Relaxed structures from a DFT study of La on Hf's site in HfSiO4 (I41/amd)

They can include metastable forms and reference structures, such as a clean host or a free molecule. Learned potentials proposed many of the starting structures, and made any amorphous part.

A periodic cell (Hf29LaO120Si30, charge -1), relaxed in DD-r2SCAN (26.9% exact exchange):
180
Lattice="9.8282 3.2761 8.9057 3.2761 -9.8282 -8.9057 -3.2761 9.8282 -8.9057" pbc="T T T"
O -0.005 1.185 -15.911
O 1.202 -3.278 -14.425
O 1.201 -0.009 -13.775
Hf 3.268 0.007 -13.362
Si 0.002 3.263 -13.351
O 3.274 -2.058 -12.999
O 3.291 2.084 -12.934
O 0.009 2.063 -12.273
O 0.001 4.478 -12.291
Si 3.276 -3.276 -11.943
Si 3.284 3.301 -11.876
O 2.068 0.045 -11.47
O 4.478 0.038 -11.466
O -2.072 6.543 -11.44
O 1.988 -3.276 -10.993
O 4.564 -3.277 -10.993
O 2.073 3.326 -10.817
O 4.495 3.331 -10.817
Si 3.279 -6.675 -10.397
Si 3.273 0.123 -10.397
Hf 0.021 3.273 -10.393
Hf 6.552 3.276 -10.391
O 6.561 -1.199 -9.988
O 0.012 1.208 -9.964
O 6.538 1.21 -9.97
O 0.001 5.343 -9.969
O 3.272 -7.902 -9.367
O 3.279 1.349 -9.367
O 3.283 -5.553 -9.276
O 3.268 -1 -9.276
O 3.288 5.378 -9.313
La 3.276 -3.276 -8.905
Si 0.002 -0.005 -8.903
Si 6.547 -0.002 -8.907
Hf 3.287 3.33 -8.898
Si 0 6.552 -8.905
O 5.552 -3.269 -8.535
O 1.227 3.285 -8.488
O 5.348 3.292 -8.487
O 7.755 3.26 -8.487
O 5.353 -6.562 -7.823
O 1.198 0.009 -7.823
O 5.351 0.012 -7.824
O 7.76 -0.012 -7.847
O -1.209 6.55 -7.841
O 1.208 6.554 -7.841
Hf 3.278 -6.578 -7.404
Si 6.675 -3.273 -7.413
Hf 3.274 0.026 -7.404
Si 0.023 3.269 -7.422
Si 6.552 3.276 -7.419
Hf 3.279 6.573 -7.417
O 9.819 2.046 -6.991
O 3.28 2.091 -7.005
O 3.285 4.505 -6.991
O 3.275 -4.564 -6.818
O 3.276 -1.988 -6.818
O 0.006 2.066 -6.35
O 6.559 2.07 -6.353
O 0.009 4.48 -6.37
O 6.545 4.482 -6.353
O -0.01 8.624 -6.37
O 6.59 -4.479 -6.344
O 6.597 -2.068 -6.341
Hf 0 6.552 -5.952
Hf 6.552 -6.545 -5.933
Si 3.276 -3.276 -5.867
Hf 6.548 0.002 -5.937
Si 3.283 3.289 -5.934
Si 9.821 3.263 -5.934
Hf 6.556 6.55 -5.937
O 4.495 -6.602 -5.499
O 2.057 0.05 -5.499
O 8.615 -0.01 -5.537
O 4.491 0.053 -5.497
O 8.612 6.498 -5.497
O 2.074 6.553 -5.519
O 4.488 6.561 -5.537
O 8.636 -3.291 -4.876
O 2.075 3.285 -4.87
O 4.489 3.269 -4.868
O 8.615 3.283 -4.868
O 2.054 9.828 -4.859
O 2.057 -3.277 -4.811
O 4.494 -3.275 -4.811
Si 9.815 -0.003 -4.459
Hf 0.007 3.269 -4.456
Hf 6.552 3.276 -4.452
Si 3.289 6.555 -4.459
Hf 6.559 -3.269 -4.448
Si 3.273 0.013 -4.446
O 0.001 5.333 -4.094
O 6.552 -5.331 -4.046
O 6.543 -1.201 -4.035
O -0.015 1.191 -4.029
O 6.559 1.213 -4.036
O 6.544 5.339 -4.036
O 6.561 7.753 -4.035
O 9.84 -5.345 -3.386
O 3.274 -1.202 -3.386
O 9.778 -1.219 -3.406
O 3.266 1.213 -3.368
O 9.774 1.216 -3.408
O 3.329 5.336 -3.408
O 3.326 7.771 -3.406
Hf 3.276 -3.276 -2.953
Hf 9.836 -3.276 -2.972
Si 6.539 0.007 -2.971
Hf 3.277 3.28 -2.967
Hf 9.826 3.272 -2.967
Si 6.565 6.545 -2.971
Hf 3.268 9.828 -2.972
O 7.762 -3.269 -2.554
O 11.902 -3.314 -2.56
O 1.208 3.231 -2.564
O 5.346 3.269 -2.552
O 7.758 3.283 -2.552
O 5.342 9.821 -2.554
O 5.347 -3.267 -2.535
O 1.202 -0.05 -1.911
O 5.322 0.009 -1.914
O 7.737 0.004 -1.899
O 5.367 6.548 -1.899
O 7.781 6.543 -1.914
Si 6.558 -3.253 -1.482
Hf 3.254 0.003 -1.488
Hf 9.802 -0.002 -1.5
Si 6.552 3.276 -1.485
Hf 3.301 6.554 -1.5
Si 6.545 9.805 -1.482
O 9.842 -4.486 -1.064
O 3.274 -2.067 -1.064
O 9.818 -2.078 -1.082
O 3.264 2.068 -1.058
O 9.816 2.075 -1.08
O 3.287 4.477 -1.08
O 6.543 -2.049 -0.416
O 6.536 2.073 -0.418
O 6.568 4.479 -0.418
O 6.561 8.601 -0.416
O 6.539 11.002 -0.407
Si 9.833 -3.274 -0.002
Hf 6.498 0.011 -0.006
Si 3.274 3.281 0.003
Hf 6.606 6.541 -0.006
Hf 6.541 13.05 0.007
O 2.049 -0.009 0.417
O 4.45 0.013 0.408
O 10.828 -0.008 0.371
O 8.654 6.539 0.408
O 8.478 0.003 0.462
O 4.625 6.548 0.462
O 8.62 -3.264 1.059
O 11.029 -3.288 1.081
O 4.486 3.29 1.065
O 8.618 3.262 1.065
Si 3.253 0.006 1.483
Si 9.705 -0.003 1.493
Hf 6.552 3.276 1.486
Hf 6.549 9.807 1.489
O 6.502 -1.203 1.913
O 6.497 1.219 1.912
O 6.606 5.332 1.912
O 6.602 7.755 1.913
O 9.782 -1.208 2.565
O 3.269 1.21 2.555
O 9.79 1.202 2.561
Si 6.527 0.008 2.972
Hf 9.828 3.268 2.973
Si 6.577 6.544 2.972
O 5.345 3.288 3.387
O 7.759 3.264 3.387
O 7.743 0.015 4.03
O 7.773 6.552 4.047
Hf 9.821 -0.007 4.457
Si 6.552 3.276 4.453
O 9.828 2.054 4.86
O 6.54 2.069 5.52
Si 9.819 3.251 5.935
O 8.608 3.221 6.994

A periodic cell (Hf29LaO120Si30, charge -1), relaxed in r2SCAN:
180
Lattice="9.8719 3.2906 8.956 3.2906 -9.8719 -8.956 -3.2906 9.8719 -8.956" pbc="T T T"
O -0.005 1.194 -16.003
O 1.209 -3.292 -14.508
O 1.208 -0.008 -13.851
Hf 3.283 0.007 -13.438
Si 0.002 3.278 -13.427
O 3.289 -2.065 -13.074
O 3.305 2.091 -13.009
O 0.001 4.5 -12.359
O 0.009 2.071 -12.34
Si 3.29 -3.291 -12.011
Si 3.298 3.316 -11.943
O 2.075 0.043 -11.536
O 4.5 0.035 -11.533
O -2.079 6.572 -11.507
O 1.995 -3.29 -11.053
O 4.586 -3.291 -11.053
O 2.08 3.341 -10.877
O 4.517 3.347 -10.876
Si 3.293 -6.705 -10.456
Si 3.287 0.123 -10.456
Hf 0.02 3.287 -10.452
Hf 6.581 3.291 -10.45
O 6.591 -1.207 -10.046
O 0.013 1.215 -10.022
O 6.566 1.217 -10.028
O 0.001 5.365 -10.028
O 3.286 -7.94 -9.42
O 3.294 1.359 -9.42
O 3.303 5.4 -9.364
O 3.298 -5.575 -9.326
O 3.282 -1.006 -9.326
La 3.29 -3.291 -8.955
Si 0.002 -0.005 -8.953
Si 6.576 -0.002 -8.958
Si 0 6.581 -8.955
Hf 3.301 3.345 -8.949
O 5.575 -3.283 -8.585
O 1.234 3.3 -8.538
O 5.37 3.307 -8.537
O 7.792 3.274 -8.537
O 5.374 -6.591 -7.865
O 1.206 0.01 -7.865
O 5.372 0.012 -7.867
O 7.796 -0.013 -7.889
O -1.216 6.58 -7.883
O 1.216 6.582 -7.883
Si 6.704 -3.288 -7.455
Si 0.023 3.284 -7.464
Si 6.581 3.29 -7.461
Hf 3.293 6.602 -7.459
Hf 3.292 -6.605 -7.446
Hf 3.288 0.024 -7.446
O 3.295 2.097 -7.047
O 9.862 2.054 -7.032
O 3.3 4.527 -7.032
O 3.289 -4.586 -6.858
O 3.291 -1.995 -6.858
O 6.616 -4.501 -6.378
O 6.624 -2.075 -6.375
O 0.006 2.073 -6.384
O 6.589 2.077 -6.387
O 0.009 4.502 -6.404
O 6.573 4.504 -6.387
O -0.009 8.66 -6.404
Hf 6.581 -6.574 -5.966
Hf 6.577 0.002 -5.971
Si 3.297 3.302 -5.967
Si 9.865 3.279 -5.967
Hf 0 6.581 -5.986
Hf 6.585 6.579 -5.971
Si 3.29 -3.291 -5.9
O 8.652 -0.01 -5.571
O 2.08 6.582 -5.552
O 4.51 6.591 -5.571
O 4.517 -6.631 -5.531
O 2.064 0.05 -5.531
O 4.514 0.053 -5.529
O 8.648 6.528 -5.529
O 8.672 -3.306 -4.902
O 2.082 3.298 -4.895
O 4.511 3.282 -4.894
O 8.651 3.299 -4.894
O 2.062 9.872 -4.884
O 2.064 -3.292 -4.837
O 4.516 -3.289 -4.837
Hf 6.588 -3.283 -4.473
Si 3.288 0.013 -4.471
Si 9.859 -0.003 -4.484
Hf 0.007 3.283 -4.482
Hf 6.581 3.291 -4.478
Si 3.303 6.584 -4.484
O 6.581 -5.353 -4.071
O 6.573 -1.208 -4.06
O -0.016 1.199 -4.053
O 6.59 1.221 -4.061
O 0.001 5.355 -4.118
O 6.572 5.36 -4.061
O 6.589 7.789 -4.06
O 9.885 -5.367 -3.403
O 3.289 -1.21 -3.403
O 9.822 -1.227 -3.424
O 3.281 1.22 -3.384
O 9.818 1.224 -3.426
O 3.344 5.357 -3.426
O 3.34 7.808 -3.424
Hf 3.29 -3.291 -2.969
Hf 9.879 -3.291 -2.989
Si 6.569 0.007 -2.988
Hf 3.292 3.294 -2.984
Hf 9.87 3.287 -2.984
Si 6.593 6.574 -2.988
Hf 3.283 9.872 -2.989
O 5.369 -3.282 -2.551
O 7.798 -3.285 -2.571
O 11.952 -3.326 -2.577
O 1.215 3.247 -2.58
O 5.367 3.283 -2.568
O 7.795 3.298 -2.568
O 5.363 9.866 -2.571
O 1.21 -0.051 -1.921
O 5.345 0.009 -1.923
O 7.775 0.004 -1.908
O 5.387 6.577 -1.908
O 7.817 6.572 -1.923
Si 6.587 -3.268 -1.491
Hf 3.269 0.003 -1.496
Hf 9.847 -0.002 -1.509
Si 6.581 3.29 -1.494
Hf 3.314 6.583 -1.509
Si 6.574 9.849 -1.491
O 9.887 -4.508 -1.072
O 3.289 -2.075 -1.072
O 9.862 -2.084 -1.09
O 3.277 2.075 -1.066
O 9.86 2.082 -1.088
O 3.302 4.499 -1.088
O 6.572 -2.056 -0.417
O 6.565 2.08 -0.418
O 6.597 4.501 -0.418
O 6.59 8.637 -0.417
O 6.568 11.053 -0.408
Si 9.877 -3.289 -0.002
Hf 6.526 0.011 -0.006
Si 3.288 3.296 0.003
Hf 6.635 6.57 -0.006
Hf 6.57 13.108 0.007
O 2.056 -0.01 0.418
O 4.472 0.013 0.409
O 10.878 -0.008 0.371
O 8.69 6.568 0.409
O 8.513 0.004 0.465
O 4.649 6.577 0.465
O 8.656 -3.278 1.067
O 11.08 -3.302 1.089
O 4.508 3.306 1.073
O 8.654 3.275 1.073
Si 3.267 0.006 1.492
Si 9.748 -0.003 1.501
Hf 6.581 3.291 1.495
Hf 6.578 9.851 1.497
O 6.53 -1.211 1.922
O 6.525 1.227 1.921
O 6.637 5.354 1.921
O 6.632 7.792 1.922
O 9.828 -1.215 2.581
O 3.284 1.217 2.572
O 9.836 1.21 2.578
Si 6.556 0.008 2.988
Hf 9.872 3.283 2.99
Si 6.606 6.573 2.988
O 5.366 3.304 3.404
O 7.796 3.277 3.404
O 7.78 0.015 4.054
O 7.81 6.581 4.072
Hf 9.864 -0.007 4.483
Si 6.581 3.291 4.479
O 9.872 2.062 4.885
O 6.568 2.076 5.553
Si 9.863 3.265 5.969
O 8.644 3.234 7.036

A periodic cell (Hf29LaO120Si30, charge +1, net moment 2 μB), relaxed in HSEsol:
180
Lattice="9.8199 3.2733 8.8908 3.2733 -9.8199 -8.8908 -3.2733 9.8199 -8.8908" pbc="T T T"
O -0.027 1.19 -15.906
O 1.216 -3.276 -14.437
O 1.192 0.001 -13.774
Hf 3.259 -0.017 -13.393
Si 0.017 3.247 -13.325
O 3.299 -2.067 -13.017
O 3.32 2.052 -12.924
O 0.014 2.047 -12.239
O 0.041 4.449 -12.238
Si 3.31 -3.271 -11.946
Si 3.345 3.269 -11.879
O 2.036 -0.085 -11.523
O 4.463 0.023 -11.489
O -2.067 6.528 -11.408
O 2.011 -3.246 -10.991
O 4.551 -3.239 -10.939
O 2.105 3.223 -10.794
O 4.514 3.377 -10.786
Si 3.227 0.106 -10.481
Si 3.275 -6.633 -10.381
Hf -0.026 3.245 -10.363
Hf 6.561 3.279 -10.37
O 6.52 -1.193 -9.967
O 0.027 1.178 -9.955
O 6.489 1.211 -9.958
O 0.027 5.321 -9.957
O 3.015 1.515 -9.676
O 3.265 -7.855 -9.336
O 3.274 -5.49 -9.266
O 3.279 5.392 -9.29
O 3.306 -0.83 -9.204
La 3.223 -3.225 -8.891
Si 6.507 0.004 -8.88
Hf 9.795 3.237 -8.889
Hf 3.303 3.404 -8.869
Si 0.013 6.536 -8.891
O 5.486 -3.26 -8.512
O 1.229 3.297 -8.495
O 5.332 3.271 -8.472
O 7.737 3.254 -8.484
O 5.343 -6.547 -7.808
O 1.211 -0.022 -7.794
O 5.314 0.042 -7.779
O 7.731 -0.011 -7.829
O -1.2 6.529 -7.831
O 1.226 6.55 -7.821
Hf 3.274 -6.571 -7.404
Si 6.628 -3.267 -7.396
Si 0.026 3.26 -7.418
Si 6.544 3.261 -7.402
Hf 3.294 6.551 -7.396
Hf 3.263 -0.029 -7.255
O 3.279 2.065 -7.068
O 9.797 2.047 -6.998
O 3.289 4.49 -6.982
O 3.243 -4.552 -6.839
O 3.244 -2.013 -6.793
O 0.018 4.468 -6.357
O -0.018 8.611 -6.372
O 6.57 -4.473 -6.319
O 6.563 -2.062 -6.314
O 0.011 2.05 -6.348
O 6.551 2.059 -6.327
O 6.534 4.47 -6.338
Hf 0.009 6.533 -5.962
Hf 6.544 -6.535 -5.939
Hf 6.555 0.001 -5.918
Si 3.279 3.246 -5.941
Si 9.797 3.264 -5.94
Hf 6.568 6.519 -5.91
Si 3.272 -3.309 -5.835
O 8.61 -0.018 -5.565
O 4.498 -6.6 -5.501
O 2.053 0.046 -5.458
O 8.614 6.489 -5.483
O 2.098 6.593 -5.541
O 4.499 6.558 -5.536
O 4.486 0.035 -5.449
O 8.626 -3.295 -4.856
O 2.071 3.239 -4.878
O 4.482 3.225 -4.87
O 8.597 3.281 -4.859
O 2.065 9.795 -4.867
O 2.069 -3.295 -4.763
O 4.497 -3.288 -4.791
Si 9.816 -0.01 -4.504
Hf 0.006 3.26 -4.456
Si 3.299 6.561 -4.451
Hf 6.559 -3.266 -4.433
Si 3.266 0.005 -4.391
Hf 6.538 3.265 -4.445
O 0.033 5.325 -4.101
O 6.527 -5.336 -4.029
O 6.58 -1.202 -4.01
O -0.029 1.194 -4.035
O 6.59 1.207 -4.019
O 6.533 5.323 -4.031
O 6.545 7.738 -4.007
O 9.848 -5.342 -3.372
O 9.786 -1.222 -3.435
O 9.76 1.204 -3.441
O 3.305 5.333 -3.407
O 3.337 7.771 -3.386
O 3.265 -1.214 -3.345
O 3.258 1.21 -3.33
Hf 9.833 -3.291 -2.973
Hf 3.267 3.28 -2.964
Hf 9.787 3.266 -2.987
Si 6.544 6.525 -2.954
Hf 3.268 9.819 -2.955
Hf 3.283 -3.287 -2.928
Si 6.565 0.007 -2.944
O 11.891 -3.288 -2.567
O 1.206 3.239 -2.572
O 5.332 3.267 -2.558
O 7.743 3.283 -2.556
O 5.35 -3.257 -2.535
O 7.764 -3.257 -2.545
O 5.331 9.816 -2.54
O 1.195 -0.031 -1.899
O 5.324 0.014 -1.905
O 5.35 6.526 -1.874
O 7.764 6.521 -1.892
O 7.751 0.013 -1.822
Hf 9.845 -0.012 -1.639
Si 6.557 -3.219 -1.478
Hf 3.229 0.001 -1.482
Si 6.537 3.283 -1.487
Hf 3.292 6.551 -1.482
Si 6.536 9.799 -1.466
O 9.836 -4.473 -1.068
O 3.279 -2.073 -1.063
O 9.811 -2.055 -1.104
O 9.784 2.04 -1.102
O 3.266 2.065 -1.058
O 3.273 4.479 -1.09
O 6.521 -2.03 -0.392
O 6.538 2.072 -0.417
O 6.556 4.477 -0.406
O 6.546 8.592 -0.403
O 6.531 11.002 -0.398
Si 9.829 -3.253 -0.008
Hf 6.408 0.044 -0.026
Si 9.831 3.233 0.001
Si 3.267 3.284 -0.002
Hf 6.574 6.538 0.008
O 10.65 0.032 0.311
O 2.031 -0.003 0.399
O 4.429 -0.005 0.401
O 4.576 6.547 0.449
O 8.64 6.52 0.399
O 8.309 -0.243 0.773
O 8.616 -3.251 1.061
O 11.022 -3.267 1.084
O 8.615 3.222 1.069
O 4.479 3.295 1.068
Si 3.222 0.007 1.473
Hf 6.54 3.298 1.48
Hf 6.54 9.804 1.464
Si 9.715 -0.044 1.589
O 6.6 -1.158 1.9
O 6.445 1.249 1.895
O 6.59 5.336 1.898
O 6.58 7.751 1.899
O 3.261 1.21 2.543
O 9.881 -1.234 2.633
O 9.81 1.192 2.594
Si 6.553 0.077 2.986
Hf 9.803 3.267 2.976
Si 6.565 6.544 2.967
O 5.332 3.305 3.38
O 7.746 3.253 3.368
O 7.766 0.053 4.034
O 7.768 6.544 4.038
Si 6.543 3.274 4.445
Hf 9.834 -0.014 4.504
O 9.821 2.054 4.858
O 6.522 2.064 5.516
Si 9.807 3.258 5.926
O 8.6 3.229 6.995

A periodic cell (Hf29LaO120Si30, net moment 1 μB), relaxed in HSEsol:
180
Lattice="9.8199 3.2733 8.8908 3.2733 -9.8199 -8.8908 -3.2733 9.8199 -8.8908" pbc="T T T"
O -0.009 1.185 -15.896
O 1.217 -3.279 -14.434
O 1.201 -0.004 -13.75
Hf 3.263 0.009 -13.344
Si 0.008 3.262 -13.327
O 3.289 -2.055 -12.992
O 3.289 2.078 -12.923
O 0 4.475 -12.261
O 0.017 2.062 -12.243
Si 3.31 -3.272 -11.936
Si 3.28 3.294 -11.858
O 2.063 0.026 -11.46
O 4.474 0.034 -11.463
O -2.064 6.537 -11.414
O 2.005 -3.277 -10.99
O 4.558 -3.268 -10.941
O 2.071 3.316 -10.791
O 4.49 3.322 -10.791
Si 3.275 -6.66 -10.382
Si 3.27 0.108 -10.385
Hf 0.018 3.265 -10.371
Hf 6.541 3.273 -10.37
O 6.549 -1.199 -9.977
O 0.012 1.189 -9.956
O 6.525 1.208 -9.962
O 0.016 5.336 -9.959
O 3.262 -7.883 -9.341
O 3.281 -5.531 -9.258
O 3.269 -1.021 -9.262
O 3.274 1.33 -9.343
O 3.296 5.371 -9.289
La 3.218 -3.276 -8.876
Si 6.535 -0.003 -8.891
Hf 9.795 3.226 -8.885
Hf 3.28 3.313 -8.893
Si 0.012 6.548 -8.895
O 5.498 -3.265 -8.519
O 1.225 3.275 -8.484
O 5.337 3.285 -8.479
O 7.742 3.251 -8.48
O 5.345 -6.557 -7.806
O 1.194 -0.022 -7.814
O 5.34 0.008 -7.803
O 7.75 -0.011 -7.831
O -1.198 6.544 -7.83
O 1.223 6.56 -7.824
Hf 3.277 -6.576 -7.393
Si 6.637 -3.269 -7.402
Hf 3.269 0.023 -7.397
Si 0.02 3.262 -7.414
Si 6.54 3.262 -7.406
Hf 3.295 6.524 -7.413
O 9.81 2.044 -6.988
O 3.275 2.082 -7.005
O 3.284 4.494 -6.987
O 3.24 -4.557 -6.812
O 3.248 -1.992 -6.816
O 0.018 4.475 -6.358
O -0.017 8.616 -6.356
O 6.573 -4.475 -6.328
O 6.579 -2.066 -6.319
O 0.004 2.056 -6.339
O 6.547 2.06 -6.331
O 6.539 4.47 -6.337
Hf 0.011 6.545 -5.956
Hf 6.546 -6.534 -5.925
Hf 6.542 -0.004 -5.928
Si 3.281 3.274 -5.924
Si 9.811 3.261 -5.928
Hf 6.566 6.517 -5.912
Si 3.272 -3.273 -5.849
O 8.609 -0.011 -5.562
O 4.493 -6.589 -5.499
O 4.492 0.046 -5.49
O 2.053 0.053 -5.502
O 8.61 6.476 -5.491
O 2.096 6.588 -5.539
O 4.499 6.553 -5.538
O 8.628 -3.295 -4.859
O 2.072 3.277 -4.858
O 4.486 3.259 -4.853
O 8.607 3.283 -4.854
O 2.062 9.8 -4.859
O 2.066 -3.264 -4.774
O 4.497 -3.27 -4.8
Si 9.814 -0.005 -4.502
Hf 0.009 3.264 -4.453
Si 3.299 6.558 -4.453
Hf 6.557 -3.27 -4.438
Si 3.268 0.012 -4.441
Hf 6.546 3.265 -4.443
O 0.031 5.331 -4.103
O 6.547 -5.326 -4.044
O 6.575 -1.202 -4.015
O -0.024 1.194 -4.033
O 6.589 1.208 -4.02
O 6.54 5.323 -4.032
O 6.55 7.738 -4.011
O 9.834 -5.344 -3.371
O 3.267 -1.199 -3.371
O 9.776 -1.22 -3.438
O 3.258 1.212 -3.357
O 9.776 1.211 -3.439
O 3.314 5.335 -3.402
O 3.334 7.77 -3.391
Hf 9.828 -3.291 -2.975
Hf 3.272 3.279 -2.964
Hf 9.814 3.283 -2.972
Si 6.556 6.526 -2.953
Hf 3.267 9.818 -2.954
Hf 3.285 -3.275 -2.942
Si 6.563 0.005 -2.949
O 11.891 -3.297 -2.567
O 1.207 3.227 -2.568
O 5.339 3.26 -2.553
O 7.753 3.284 -2.557
O 5.349 -3.264 -2.539
O 7.763 -3.261 -2.548
O 5.338 9.813 -2.546
O 1.191 -0.04 -1.902
O 5.322 0.013 -1.909
O 5.357 6.524 -1.879
O 7.774 6.524 -1.894
O 7.749 0.008 -1.826
Hf 9.847 -0.008 -1.641
Si 6.555 -3.246 -1.476
Hf 3.227 0.003 -1.501
Si 6.548 3.276 -1.487
Hf 3.293 6.547 -1.485
Si 6.541 9.797 -1.47
O 9.835 -4.474 -1.072
O 3.28 -2.061 -1.072
O 9.812 -2.058 -1.107
O 9.775 2.046 -1.111
O 3.266 2.06 -1.063
O 3.278 4.472 -1.088
O 6.516 -2.043 -0.399
O 6.545 2.064 -0.417
O 6.56 4.471 -0.406
O 6.553 8.591 -0.406
O 6.535 10.997 -0.399
Si 9.831 -3.255 -0.011
Hf 6.402 0.032 -0.029
Si 9.816 3.24 -0.009
Si 3.268 3.277 0
Hf 6.588 6.535 -0.002
O 10.631 0.032 0.307
O 2.033 -0.005 0.402
O 4.426 -0.004 0.403
O 4.589 6.545 0.446
O 8.64 6.531 0.401
O 8.293 -0.258 0.781
O 11.025 -3.272 1.079
O 8.622 -3.246 1.062
O 8.607 3.223 1.065
O 4.482 3.287 1.066
Si 3.222 0.008 1.484
Hf 6.541 3.293 1.483
Hf 6.545 9.801 1.468
Si 9.702 -0.046 1.587
O 6.587 -1.168 1.902
O 6.441 1.242 1.896
O 6.594 5.334 1.898
O 6.586 7.751 1.898
O 9.885 -1.234 2.631
O 3.262 1.212 2.554
O 9.793 1.192 2.589
Si 6.547 0.071 2.986
Hf 9.82 3.267 2.968
Si 6.567 6.544 2.965
O 5.337 3.298 3.375
O 7.75 3.257 3.37
O 7.765 0.044 4.03
O 7.768 6.546 4.04
Si 6.544 3.272 4.445
Hf 9.838 -0.012 4.499
O 9.821 2.056 4.852
O 6.527 2.061 5.512
Si 9.801 3.255 5.925
O 8.592 3.223 6.991

A periodic cell (Hf29LaO120Si30, charge -1), relaxed in HSEsol:
180
Lattice="9.8199 3.2733 8.8908 3.2733 -9.8199 -8.8908 -3.2733 9.8199 -8.8908" pbc="T T T"
O -0.004 1.184 -15.891
O 1.202 -3.275 -14.407
O 1.201 -0.01 -13.745
Hf 3.266 0.007 -13.339
Si 0.003 3.26 -13.33
O 3.272 -2.055 -12.982
O 3.289 2.081 -12.919
O 0.002 4.475 -12.265
O 0.01 2.061 -12.246
Si 3.273 -3.273 -11.921
Si 3.281 3.297 -11.856
O 2.065 0.044 -11.456
O 4.475 0.036 -11.453
O -2.069 6.537 -11.429
O 1.984 -3.273 -10.967
O 4.562 -3.274 -10.967
O 2.071 3.322 -10.791
O 4.492 3.327 -10.791
Si 3.276 -6.667 -10.379
Si 3.27 0.12 -10.379
Hf 0.021 3.27 -10.376
Hf 6.546 3.273 -10.373
O 6.556 -1.199 -9.977
O 0.012 1.208 -9.954
O 6.532 1.21 -9.96
O 0.001 5.338 -9.96
O 3.269 -7.892 -9.341
O 3.281 -5.541 -9.255
O 3.265 -1.005 -9.255
O 3.277 1.345 -9.341
O 3.286 5.372 -9.291
La 3.273 -3.273 -8.89
Si 0.002 -0.005 -8.888
Si 6.541 -0.002 -8.892
Hf 3.284 3.327 -8.883
Si 0 6.547 -8.89
O 5.541 -3.266 -8.526
O 1.226 3.282 -8.481
O 5.343 3.289 -8.479
O 7.749 3.257 -8.479
O 5.347 -6.557 -7.803
O 1.199 0.01 -7.803
O 5.345 0.012 -7.805
O 7.754 -0.012 -7.827
O -1.209 6.545 -7.821
O 1.208 6.548 -7.821
Hf 3.275 -6.573 -7.392
Si 6.666 -3.271 -7.402
Hf 3.271 0.026 -7.392
Si 0.023 3.267 -7.409
Si 6.546 3.273 -7.407
Hf 3.276 6.568 -7.405
O 9.811 2.043 -6.985
O 3.277 2.089 -7
O 3.282 4.503 -6.985
O 3.272 -4.562 -6.814
O 3.274 -1.984 -6.814
O 0.009 4.477 -6.352
O -0.01 8.616 -6.352
O 6.583 -4.476 -6.328
O 6.59 -2.066 -6.324
O 0.006 2.063 -6.333
O 6.554 2.067 -6.335
O 6.538 4.479 -6.335
Hf 6.547 -6.539 -5.923
Si 3.273 -3.273 -5.86
Hf 6.543 0.001 -5.927
Si 3.279 3.287 -5.923
Si 9.813 3.26 -5.923
Hf 0 6.546 -5.941
Hf 6.55 6.545 -5.927
O 4.492 -6.598 -5.497
O 8.607 -0.01 -5.534
O 2.054 0.051 -5.497
O 4.489 0.054 -5.495
O 2.071 6.548 -5.516
O 8.604 6.492 -5.495
O 4.485 6.556 -5.534
O 8.627 -3.289 -4.861
O 2.072 3.283 -4.854
O 4.486 3.266 -4.853
O 8.607 3.281 -4.853
O 2.055 -3.275 -4.798
O 4.491 -3.272 -4.798
O 2.053 9.819 -4.845
Si 9.807 -0.003 -4.451
Si 3.286 6.549 -4.451
Hf 6.553 -3.267 -4.441
Si 3.27 0.013 -4.439
Hf 0.006 3.267 -4.448
Hf 6.546 3.273 -4.445
O 0.001 5.328 -4.092
O 6.546 -5.326 -4.045
O 6.537 -1.201 -4.036
O -0.016 1.192 -4.028
O 6.554 1.213 -4.037
O 6.539 5.333 -4.037
O 6.556 7.748 -4.036
O 9.832 -5.34 -3.373
O 3.271 -1.202 -3.374
O 9.769 -1.219 -3.393
O 3.263 1.212 -3.356
O 9.765 1.216 -3.395
O 3.327 5.331 -3.395
O 3.324 7.766 -3.393
Hf 9.827 -3.274 -2.967
Si 6.533 0.006 -2.966
Hf 3.274 3.277 -2.962
Hf 9.818 3.27 -2.962
Si 6.56 6.54 -2.966
Hf 3.266 9.82 -2.967
Hf 3.273 -3.273 -2.948
O 7.756 -3.267 -2.557
O 11.891 -3.31 -2.562
O 1.207 3.229 -2.566
O 5.34 3.265 -2.554
O 7.752 3.281 -2.554
O 5.336 9.814 -2.557
O 5.342 -3.264 -2.538
O 1.202 -0.049 -1.901
O 5.316 0.009 -1.904
O 7.73 0.004 -1.89
O 5.362 6.542 -1.89
O 7.777 6.538 -1.904
Si 6.553 -3.251 -1.48
Hf 3.252 0.003 -1.485
Hf 9.793 -0.002 -1.498
Si 6.546 3.273 -1.483
Hf 3.299 6.548 -1.498
Si 6.54 9.797 -1.48
O 9.834 -4.483 -1.069
O 3.271 -2.065 -1.069
O 9.809 -2.075 -1.087
O 3.261 2.065 -1.063
O 9.807 2.072 -1.085
O 3.285 4.474 -1.085
O 6.537 -2.047 -0.409
O 6.53 2.07 -0.41
O 6.562 4.476 -0.41
O 6.556 8.593 -0.409
O 6.533 10.994 -0.401
Si 9.825 -3.271 -0.001
Hf 6.492 0.011 -0.007
Si 3.271 3.278 0.003
Hf 6.6 6.536 -0.007
Hf 6.535 13.039 0.008
O 2.046 -0.009 0.41
O 4.447 0.013 0.402
O 10.825 -0.008 0.365
O 8.646 6.534 0.402
O 8.474 0.004 0.451
O 4.618 6.542 0.451
O 8.612 -3.261 1.064
O 11.021 -3.286 1.086
O 4.483 3.287 1.07
O 8.61 3.259 1.07
Si 3.25 0.006 1.481
Si 9.699 -0.003 1.489
Hf 6.546 3.273 1.483
Hf 6.543 9.799 1.486
O 6.498 -1.202 1.902
O 6.493 1.219 1.902
O 6.6 5.327 1.902
O 6.595 7.749 1.902
O 9.775 -1.208 2.567
O 3.267 1.21 2.558
O 9.783 1.202 2.563
Si 6.523 0.008 2.966
Hf 9.819 3.266 2.968
Si 6.57 6.538 2.966
O 5.339 3.285 3.374
O 7.753 3.261 3.374
O 7.739 0.016 4.029
O 7.766 6.547 4.046
Hf 9.813 -0.007 4.449
Si 6.546 3.273 4.446
O 9.82 2.053 4.846
O 6.534 2.066 5.518
Si 9.811 3.25 5.926
O 8.6 3.22 6.99
